Relaxed surfaces of Ti5Ga2C3 (R-3m)

Miller indices refer to the conventional cell with roughly a = 3.1 Å, c = 47.7 Å. A slab's termination, or an adsorbate's site, needn't be the most stable one. Unless it was free, the lattice is the bulk crystal's, which may come from another functional.

A (0001) slab with H added as an adsorbate (C9Ga6HTi15), relaxed in RPBE with the first 21 atoms held:
31
Lattice="0 5.3774 0 -4.657 2.6887 0 0 0 28.4996" pbc="T T F"
Ga 0 0 6.124
Ga -1.552 2.689 6.124
Ga -3.105 5.377 6.124
Ti -1.552 0.896 8.35
Ti -3.105 3.585 8.35
Ti 0 3.585 8.35
C -3.105 1.792 9.43
C 0 1.792 9.43
C -1.552 4.481 9.43
Ti 0 0 10.733
Ti -1.552 2.689 10.733
Ti -3.105 5.377 10.733
C -1.552 0.896 12.036
C -3.105 3.585 12.036
C 0 3.585 12.036
Ti -3.105 1.792 13.106
Ti 0 1.792 13.106
Ti -1.552 4.481 13.106
Ga 0 0 15.366
Ga -1.552 2.689 15.366
Ga -3.105 5.377 15.366
Ti -3.104 1.792 17.606
Ti -4.656 4.481 17.606
Ti -1.552 4.481 17.578
C -1.552 0.898 18.761
C -3.105 3.584 18.761
C -4.655 6.272 18.761
Ti -1.552 2.74 19.873
Ti -3.059 5.351 19.873
Ti -0.044 5.351 19.873
H -1.551 4.481 20.895

A (0001) slab with H added as an adsorbate (C9Ga6HTi15), relaxed in RPBE with the first 21 atoms held:
31
Lattice="0 5.3774 0 -4.657 2.6887 0 0 0 28.4996" pbc="T T F"
Ga 0 0 6.124
Ga -1.552 2.689 6.124
Ga -3.105 5.377 6.124
Ti -1.552 0.896 8.35
Ti -3.105 3.585 8.35
Ti 0 3.585 8.35
C -3.105 1.792 9.43
C 0 1.792 9.43
C -1.552 4.481 9.43
Ti 0 0 10.733
Ti -1.552 2.689 10.733
Ti -3.105 5.377 10.733
C -1.552 0.896 12.036
C -3.105 3.585 12.036
C 0 3.585 12.036
Ti -3.105 1.792 13.106
Ti 0 1.792 13.106
Ti -1.552 4.481 13.106
Ga 0 0 15.366
Ga -1.552 2.689 15.366
Ga -3.105 5.377 15.366
Ti -3.13 1.807 17.603
Ti -4.632 4.496 17.603
Ti -1.552 4.452 17.603
C -1.552 0.896 18.65
C -3.105 3.585 18.812
C 0 3.585 18.812
Ti -0.067 0.039 19.885
Ti -1.552 2.611 19.885
Ti -3.038 5.416 19.885
H -1.552 0.896 21.06
